Relaxed structures: amorphous Mg29Zn29Ga23Hf19 oxide

A learned potential made each cell by melting and quenching, and DFT then relaxed it at 0 K.

A cell of the glass, with its volume free (Ga10Hf8Mg13O57Zn13), relaxed in r2SCAN+rVV10:
101
Lattice="10.6765 0 0 0 10.6765 0 0 0 10.6765" pbc="T T T"
O 0.3 2.034 0.03
O 4.662 8.658 0.116
O 3.114 3.18 0.153
Mg 9.345 8.085 0.244
O 3.076 5.964 0.29
Mg 7.174 5.699 0.51
Zn 0.731 0.179 0.598
Zn 9.482 3.062 0.716
Mg 3.746 10.277 0.747
O 7.442 7.647 1.023
Ga 6.983 0.849 1.078
Mg 4.915 3.565 1.094
Zn 1.66 2.604 1.404
O 0.911 4.523 1.477
O 2.55 0.796 1.647
O 10.354 7.302 1.704
O 5.918 2.118 1.901
O 6.545 4.721 2.078
Zn 2.515 5.501 2.087
O 5.966 10.099 2.239
Mg 10.126 5.448 2.361
O 0.108 10.633 2.496
O 8.096 1.214 2.624
O 9.212 3.697 2.594
Ga 6.875 8.485 2.554
O 3.869 4.249 2.721
Hf 7.27 3.109 3.162
Ga 10.213 8.048 3.334
O 3.373 9.453 3.269
Ga 9.195 0.049 3.426
O 8.537 8.982 3.387
Hf 1.878 0.296 3.5
O 1.492 2.392 3.466
Mg 5.33 5.333 3.581
O 5.814 7.335 3.554
O 2.044 6.463 3.662
Ga 4.995 10.502 3.783
Ga 3.275 2.992 3.911
O 3.885 1.231 4.108
Mg 10.318 2.766 4.192
O 9.824 6.426 4.239
Ga 2.49 8.122 4.205
O 0.813 8.985 4.379
O 5.842 3.55 4.516
O 9.794 0.847 5.004
Zn 0.844 5.627 4.987
O 8.389 3.056 5.079
O 5.968 9.724 5.157
O 4.911 5.795 5.545
Hf 5.391 7.726 5.477
O 1.816 0.436 5.551
O 3.17 3.495 5.66
O 0.245 3.9 5.689
Mg 8.958 7.2 5.825
O 3.423 8.181 5.8
O 9.257 9.042 6.24
Zn 3.046 1.576 6.421
Hf 5.159 3.968 6.41
Ga 9.197 4.084 6.447
O 7.097 7.415 6.41
Hf 0.153 10.233 6.379
Zn 8.513 1.586 6.478
O 1.431 6.072 6.737
Mg 7.38 9.406 6.745
O 9.194 5.795 7.134
O 4.907 1.968 7.209
Mg 1.914 4.183 7.151
Ga 2.337 7.517 7.177
O 6.831 4.354 7.447
O 1.338 9.031 7.453
O 7.625 0.439 7.748
O 9.125 2.927 7.895
O 2.144 2.298 8.046
Zn 7.142 6.205 7.967
O 10.282 0.517 8.066
O 3.834 4.43 8.05
O 5.765 9.095 8.07
Zn 5.732 0.452 8.185
Mg 0.281 2.349 8.728
O 3.313 7.501 8.695
O 0.643 4.411 8.851
Hf 9.906 5.855 9.024
Zn 3.777 9.367 9.008
Hf 3.928 2.55 9.129
Mg 7.485 3.342 9.133
O 8.376 7.413 9.227
Zn 0.524 9.259 9.152
Zn 4.234 5.82 9.339
Ga 8.706 0.37 9.389
O 4.27 0.535 9.553
O 6.042 6.316 9.657
O 0.387 7.266 9.75
O 5.655 3.289 9.918
Hf 6.376 8.363 9.925
O 8.724 4.77 10.315
O 8.143 1.873 10.434
Zn 1.766 4.606 10.358
Mg 2.249 7.603 10.445
O 2.067 9.546 10.415
O 9.827 9.893 10.369
O 7.158 10.218 10.397

A cell of the glass, with its volume free (Ga10Hf8Mg12O55Zn12), relaxed in r2SCAN+rVV10:
97
Lattice="10.6599 0 0 0 10.6599 0 0 0 10.6599" pbc="T T T"
Mg 9.081 0.275 0.063
O 1.895 5.714 0.349
O 7.329 1.801 0.386
O 7.168 4.367 0.374
Zn 7.233 8.916 0.387
Mg 0.378 2.873 0.619
O 1 8.095 0.665
O 0.244 0.816 0.829
Zn 9.767 8.216 0.85
Ga 3.166 4.388 0.906
Mg 4.175 9.048 1.006
O 2.36 2.711 1.137
O 8.665 6.656 1.082
O 2.862 10.522 1.429
O 4.927 4.595 1.58
O 8.585 9.65 1.676
O 5.161 1.553 1.756
Hf 6.504 3.149 1.934
Mg 9.516 5.051 1.926
Hf 1.7 6.916 2.208
O 3.713 7.424 2.215
Mg 3.367 1.557 2.379
O 5.71 9.371 2.354
Zn 0.895 10.391 2.44
O 10.619 3.389 2.458
O 2.561 4.964 2.751
O 8.011 4.169 2.924
O 0.027 6.239 3
O 7.566 1.423 3.243
Zn 5.683 0.431 3.318
Ga 5.093 7.968 3.322
O 1.505 8.696 3.299
Ga 8.473 10.38 3.325
Ga 1.54 3.542 3.431
Zn 9.204 2.602 3.461
Zn 4.433 5.159 3.484
O 10.191 0.174 3.818
O 5.457 3.354 3.764
O 2.295 1.926 3.912
O 5.951 6.512 3.956
Mg 7.498 5.45 4.278
Zn 0.042 5.977 4.943
Ga 2.41 8.434 4.864
O 7.454 9.997 4.897
O 4.826 0.833 5.038
O 4.267 8.378 4.953
O 1.037 4.237 5.07
Zn 7.532 1.223 5.384
O 9.131 2.53 5.402
O 3.973 5.034 5.505
Mg 2.822 1.156 5.642
O 8.957 5.527 5.576
O 1.705 6.883 5.553
Mg 0.115 10.463 5.644
Hf 5.162 3.269 5.687
O 2.018 9.883 5.943
O 6.482 4.88 5.995
Mg 5.384 6.595 5.972
Mg 5.193 9.783 6.009
Ga 0.202 3.015 6.06
O 0.917 1.416 6.53
Zn 8.045 8.872 6.479
O 6.772 2.421 6.61
Hf 8.19 3.994 6.728
Ga 2.755 5.858 6.698
O 3.645 2.556 6.848
O 9.779 9.289 6.794
O 6.341 8.299 6.926
O 10.055 3.654 7.57
O 4.165 6.785 7.564
O 4.127 9.691 7.7
Ga 2.318 9.393 7.757
O 1.969 4.756 7.944
Zn 0.059 1.396 8.286
O 1.451 7.817 8.267
Mg 10.165 8.4 8.48
Hf 3.061 3.12 8.647
O 7.7 4.313 8.629
Hf 5.119 8.186 8.695
Zn 0.205 4.907 8.785
O 9.764 6.499 8.861
O 1.311 10.427 8.916
O 9.117 1.503 9.205
O 1.318 2.495 9.457
O 3.819 1.449 9.657
O 4.056 4.341 9.802
O 6.458 6.916 9.754
Ga 8.262 3.001 9.903
Ga 1.99 7.239 9.922
O 8.925 9.078 9.889
Hf 8.245 5.903 9.967
O 3.628 8.019 10.069
O 5.675 9.642 10.22
Hf 2.082 0.77 10.47
O 9.727 4.199 10.55
Zn 5.531 5.337 10.466
Mg 5.542 0.931 10.558

A cell of the glass, with its volume free (Ga10Hf9Mg13O59Zn13), relaxed in r2SCAN+rVV10:
104
Lattice="10.7395 0 0 0 10.7395 0 0 0 10.7395" pbc="T T T"
Zn 0.567 2.867 0.045
O 8.666 0.077 0.066
Zn 4.752 9.563 0.221
Mg 5.94 7.023 0.311
Zn 2.16 7.435 0.512
O 0.357 1.005 0.623
Ga 9.288 5.301 0.573
O 7.409 5.397 0.635
O 6.741 9.014 0.618
Hf 3.072 4.375 0.692
O 4.064 7.879 0.847
O 4.502 0.482 1.135
Mg 2.475 0.916 1.123
O 4.778 3.428 1.234
O 10.185 8.87 1.176
O 1.461 3.459 1.653
Ga 6.098 4.533 1.743
Hf 8.349 9.696 1.808
O 10.318 5.768 2.033
O 2.952 5.516 2.33
O 5.68 6.259 2.39
Mg 0.107 1.356 2.527
O 1.748 8.006 2.456
Ga 10.474 7.566 2.562
Ga 5.247 0.012 2.759
O 8.457 7.946 2.848
O 7.081 0.188 2.854
Hf 3.837 7.217 2.857
O 1.913 0.688 2.992
O 6.81 3.501 3.058
Zn 0.968 4.58 3.081
O 9.62 10.688 3.147
Zn 7.359 6.468 3.402
O 4.956 9.004 3.397
Zn 1.56 9.624 3.533
O 10.332 2.828 3.689
Zn 8.566 3.566 3.76
O 4.662 0.952 4.179
Ga 8.345 0.357 4.446
Mg 2.835 1.745 4.388
O 10.489 7.442 4.457
O 3.913 3.364 4.562
Hf 5.799 2.597 4.665
O 8.487 5.289 4.663
O 3.598 6.949 4.787
O 7.976 2.058 4.997
O 1.288 4.935 4.952
Ga 5.931 8.868 4.987
O 6.645 7.187 5.072
Zn 8.797 8.206 5.104
Mg 3.321 5.08 5.252
O 7.592 9.673 5.327
O 1.65 9.441 5.394
Ga 10.213 2.183 5.459
Hf 10.276 5.773 5.615
O 9.911 0.397 5.936
O 1.415 1.902 5.905
O 6.025 4.175 5.901
Mg 3.054 8.266 6.103
O 9.989 3.721 6.418
Ga 1.098 0.052 6.501
O 5.691 1.684 6.549
Hf 7.012 5.73 6.463
O 4.926 9.102 6.491
O 8.862 6.939 6.695
Mg 1.388 3.813 6.836
Zn 4.475 3.064 7.194
O 3.202 4.422 7.186
O 0.34 5.512 7.495
O 5.383 6.333 7.463
O 2.77 10.669 7.487
Mg 4.906 0.104 7.592
Mg 9.123 0.185 7.78
O 2.822 7.459 7.866
Zn 6.973 1.963 7.969
Ga 5.429 8.07 8.023
O 7.84 4.859 8.166
O 7.037 10.694 8.284
O 0.382 0.219 8.359
O 8.888 2.131 8.354
Hf 9.734 4.043 8.487
Mg 3.71 5.795 8.533
Mg 8.832 7.262 8.622
O 4.214 1.711 8.662
O 0.875 3.02 8.716
Zn 1.077 6.65 8.818
Hf 2.209 1.374 8.897
Mg 2.687 9.142 8.859
O 9.292 9.164 8.965
O 6.951 7.758 9.103
O 4.644 9.369 9.076
Zn 6.523 4.572 9.59
Ga 7.51 9.546 9.642
O 9.834 5.943 9.678
O 6.603 2.628 9.863
O 1.137 8.303 9.851
O 4.887 5.426 10.156
O 2.228 5.693 10.152
Hf 0.041 9.988 10.25
O 2.243 10.561 10.215
Zn 8.348 1.919 10.345
Mg 4.87 2.037 10.555
O 2.811 2.455 10.584
O 9.474 3.534 10.649

A cell of the glass, with its volume free (Ga10Hf8Mg13O57Zn13), relaxed in r2SCAN+rVV10:
101
Lattice="10.5868 0 0 0 10.5868 0 0 0 10.5868" pbc="T T T"
Hf 5.829 1.271 0.026
O 1.425 4.798 0.146
Ga 3.367 9.43 0.06
O 10.066 2.742 0.238
O 2.199 2.237 0.254
O 7.585 2.025 0.491
Mg 8.203 3.837 0.611
Mg 6.377 8.442 0.567
Mg 0.698 1.024 0.842
O 9.532 0.088 0.998
Zn 5.812 5.274 1.016
O 1.938 10.049 1.131
Zn 8.609 6.632 1.354
O 6.576 10.264 1.363
O 4.107 4.554 1.616
O 4.279 8.939 1.623
O 4.708 1.485 1.746
O 2.403 7.137 1.683
Mg 0.431 3.858 1.753
O 6.598 6.903 1.787
O 10.21 7.566 1.95
Zn 8.081 0.929 2.106
Zn 2.775 1.952 2.119
O 6.76 3.928 2.19
O 9.216 4.885 2.296
Zn 9.69 9.309 2.307
O 0.838 2.019 2.639
Ga 3.077 5.726 2.611
Mg 5.078 3.218 2.844
Hf 2.292 8.86 2.807
Hf 5.13 10.38 2.874
O 1.532 4.849 3.21
Zn 0.159 6.289 3.334
Ga 6.012 7.204 3.445
O 8.736 2.299 3.525
O 0.687 9.939 3.592
O 3.503 2.568 3.841
Hf 7.864 4.05 3.83
O 4.388 6.377 3.833
O 6.241 8.93 3.86
O 8.812 10.24 3.87
O 3.526 9.818 4.09
O 6.046 0.981 4.193
Hf 10.378 1.26 4.166
O 1.607 7.548 4.286
Mg 2.113 3.64 4.662
O 5.925 3.823 4.721
O 6.971 6.167 4.679
O 9.629 7.016 4.775
Hf 10.345 8.882 5.208
Zn 4.787 2.179 5.257
Hf 7.153 10.117 5.288
O 0.793 2.506 5.445
O 8.767 4.379 5.742
Hf 5.092 5.504 5.681
O 3.37 4.567 5.849
Ga 8.4 6.264 5.897
O 10.549 0.22 5.981
Ga 2.069 7.028 6.024
Mg 3.649 9.585 6.145
O 7.827 1.148 6.285
O 8.579 9.077 6.288
O 3.811 7.428 6.491
O 5.568 9.836 6.546
O 1.022 8.443 6.682
O 1.194 5.731 6.98
Ga 0.999 1.525 7.057
O 4.853 2.06 7.132
Mg 9.156 0.12 7.386
Ga 9.008 3.537 7.419
O 6.017 5.75 7.381
O 2.374 0.228 7.463
Ga 6.611 1.719 7.522
Zn 2.654 4.561 7.644
O 8.695 6.667 7.62
O 9.895 1.973 7.957
O 7.344 3.271 8.135
Ga 10.416 6.263 8.142
O 1.901 2.851 8.232
Mg 1.274 9.218 8.439
Zn 5.804 9.575 8.404
Zn 4.162 7.053 8.518
Zn 3.511 1.536 8.56
O 10.011 4.53 8.671
Mg 5.762 4.3 8.773
O 7.079 0.494 8.934
Mg 7.238 6.691 8.945
O 3.839 5.192 9.039
O 10.222 10.267 9.005
O 0.287 7.508 9.378
O 5.7 7.943 9.351
O 2.763 8.23 9.422
Ga 0.688 3.441 9.601
O 4.439 0 9.661
O 4.88 2.796 9.782
Mg 9.006 1.211 9.894
Zn 9.547 8.859 10.051
O 7.017 5.104 10.153
O 8.117 7.777 10.441
Mg 3.297 3.899 10.49
Zn 1.612 6.754 10.548

A cell of the glass, with its volume free (Ga10Hf8Mg12O55Zn12), relaxed in r2SCAN+rVV10:
97
Lattice="10.653 0 0 0 10.653 0 0 0 10.653" pbc="T T T"
O 1.246 0.606 0.192
O 3.628 2.831 0.327
Zn 8.748 4.297 0.318
O 7.572 5.802 0.43
Hf 0.678 9.234 0.41
O 4.858 5.546 0.48
Mg 3.178 0.923 0.612
Hf 3.818 7.324 0.551
Zn 7.586 9.587 0.66
O 9.497 10.404 0.82
O 8.833 2.584 1.137
Mg 9.224 7.064 1.082
O 2.546 8.841 1.096
Zn 10.648 1.603 1.331
Ga 3.848 4.287 1.374
Ga 0.991 4.657 1.381
O 2.535 5.764 1.73
O 10.001 5.361 1.798
Mg 6.352 5.796 1.901
O 1.179 2.992 2.116
O 4.188 0.334 2.215
O 10.513 8.476 2.192
O 7.072 9.873 2.545
O 4.935 7.133 2.636
O 7.91 7.028 2.75
Mg 9.173 9.994 2.762
O 7.25 4.335 2.932
Zn 3.064 9.623 2.911
Mg 8.317 2.548 3.094
Ga 5.708 0.341 3.164
O 4.245 4.386 3.175
O 9.682 1.12 3.426
Mg 6.483 8.136 3.408
Ga 3.379 6.239 3.475
Hf 8.873 5.41 3.683
O 2.643 7.906 3.732
Mg 0.495 2.509 3.866
O 1.475 10.313 3.912
O 6.46 1.862 3.985
Hf 0.742 8.444 4.049
O 9.634 3.671 4.135
Zn 5.935 3.876 4.181
O 10.262 6.716 4.554
O 9.463 9.257 4.612
O 2.257 5.443 4.837
O 5.226 10.293 4.919
Zn 3.317 3.774 4.96
O 2.048 2.415 5.131
Zn 9.508 0.427 5.322
O 6.766 8.146 5.334
Mg 1.883 0.495 5.576
O 8.115 5.78 5.583
O 5.001 4.38 5.728
Ga 6.17 1.062 5.755
Hf 8.675 7.856 5.857
Hf 0.74 5.885 6.115
O 1.071 8.058 6.088
O 7.895 0.962 6.321
Ga 5.338 8.837 6.26
O 0.2 1.049 6.572
Zn 1.1 2.82 6.815
O 10.407 4.172 6.795
O 4.021 7.688 6.759
O 5.007 1.841 6.931
O 2.814 10.195 6.949
Zn 9.024 2.382 7.274
Ga 5.468 3.587 7.315
O 9.793 6.72 7.377
O 8.719 9.075 7.378
O 7.311 3.474 7.502
Hf 8.331 5.21 7.587
Hf 2.248 8.441 7.676
O 5.897 9.846 7.697
O 1.809 6.17 7.759
Zn 3.932 6.147 7.942
Mg 3.68 0.903 7.968
Mg 7.808 10.597 8.069
O 6.797 6.343 8.175
O 2.126 2.155 8.358
O 4.163 4.316 8.429
Mg 0.596 0.723 8.708
O 9.323 1.217 8.774
Zn 9.72 8.257 8.799
O 0.83 9.39 8.905
O 9.359 4.788 9.239
Mg 0.415 5.785 9.188
O 3.255 7.522 9.348
Ga 2.795 3.504 9.45
Ga 5.425 9.841 9.502
O 3.919 0.111 9.685
O 6.945 0.179 9.946
Ga 6.916 6.98 9.864
O 1.469 4.523 10.213
O 8.283 8.191 10.219
O 0.116 7.366 10.349
Zn 8.478 1.306 10.456
O 5.587 8.24 10.533

A cell of the glass, with its volume free (Ga10Hf8Mg12O55Zn12), relaxed in r2SCAN+rVV10:
97
Lattice="10.5562 0 0 0 10.5562 0 0 0 10.5562" pbc="T T T"
Ga 2.658 2.452 0.024
O 7.922 4.958 0.443
Mg 1.076 5.679 0.385
Zn 8.772 6.753 0.538
O 5.197 3.719 0.558
Mg 7.254 9.553 0.554
O 0.888 9.592 0.651
O 1.198 1.719 0.848
Ga 6.139 5.283 0.827
O 8.858 0.058 1.005
O 3.827 1.384 1.101
Mg 9.076 3.523 1.189
O 10.493 7.036 1.377
Hf 5.688 2.028 1.708
O 7.81 8.047 1.655
Hf 2.435 10.399 1.69
O 0.184 4.358 1.894
O 7.632 2.508 2.003
Mg 10.131 8.892 2.004
O 6.338 0.043 2.163
O 3.877 8.943 2.354
O 6.079 5.776 2.559
Mg 1.007 2.757 2.712
Hf 8.353 0.769 2.963
Zn 10.461 5.959 3.045
Ga 7.231 7.137 3.107
O 1.344 9.287 3.12
O 2.081 1.136 3.236
O 4.858 2.794 3.288
Ga 5.28 9.624 3.384
O 10.028 1.774 3.521
Zn 2.621 7.917 3.59
O 9.404 9.791 3.621
Zn 5.337 4.506 3.849
O 8.678 6.306 3.924
O 6.087 8.141 4.194
O 1.305 6.579 4.37
Hf 0.581 0.15 4.455
Mg 3.418 1.903 4.479
O 1.856 3.521 4.518
O 4.003 5.679 4.616
O 4.663 0.182 4.691
O 7.291 1.088 4.711
Ga 2.327 5.183 5.132
O 6.391 5.343 5.419
O 3.365 8.132 5.411
O 9.209 3.827 5.639
Zn 0.414 3.026 5.731
Hf 5.083 7.041 5.728
O 2.271 0.745 5.788
Hf 8.431 5.576 5.774
O 0.387 9.174 5.797
Ga 5.841 1.174 5.918
Mg 8.495 2.029 5.883
O 4.605 2.632 5.976
O 10.176 1.133 6.179
Mg 3.59 9.929 6.253
Hf 1.4 7.646 6.482
O 9.971 6.512 6.587
Zn 6.02 3.946 6.801
O 2.225 5.762 6.922
O 6.896 7.803 6.873
O 7.046 2.293 7.194
Zn 3.289 3.003 7.325
O 5.3 10.466 7.289
Zn 1.377 1.069 7.419
Mg 9.954 9.915 7.37
O 1.382 3.04 7.452
O 4.756 6.781 7.664
O 2.572 8.936 7.66
O 7.52 5.204 7.791
Ga 6.742 9.365 7.879
O 8.241 10.345 8.11
O 4.683 4.214 8.237
O 0.231 8.138 8.281
Ga 9.603 6.771 8.382
Ga 6.482 6.702 8.508
Mg 3.356 5.722 8.677
O 0.613 0.125 8.824
Mg 7.856 1.522 8.866
O 3.598 1.853 9.027
Zn 0.538 3.641 9.035
Zn 8.46 4.355 9.197
Mg 4.723 0.18 9.331
O 8.135 7.369 9.309
Ga 5.156 2.937 9.421
O 10.248 5.373 9.413
Hf 1.709 8.878 9.481
O 5.984 9.182 9.626
O 9.32 2.68 9.716
O 6.213 1.523 9.972
O 2.461 7.014 9.998
O 2.206 4.173 10.081
O 5.476 6.444 10.145
O 3.376 9.708 10.343
Zn 4.388 8.017 10.426
Zn 10.308 0.731 10.477
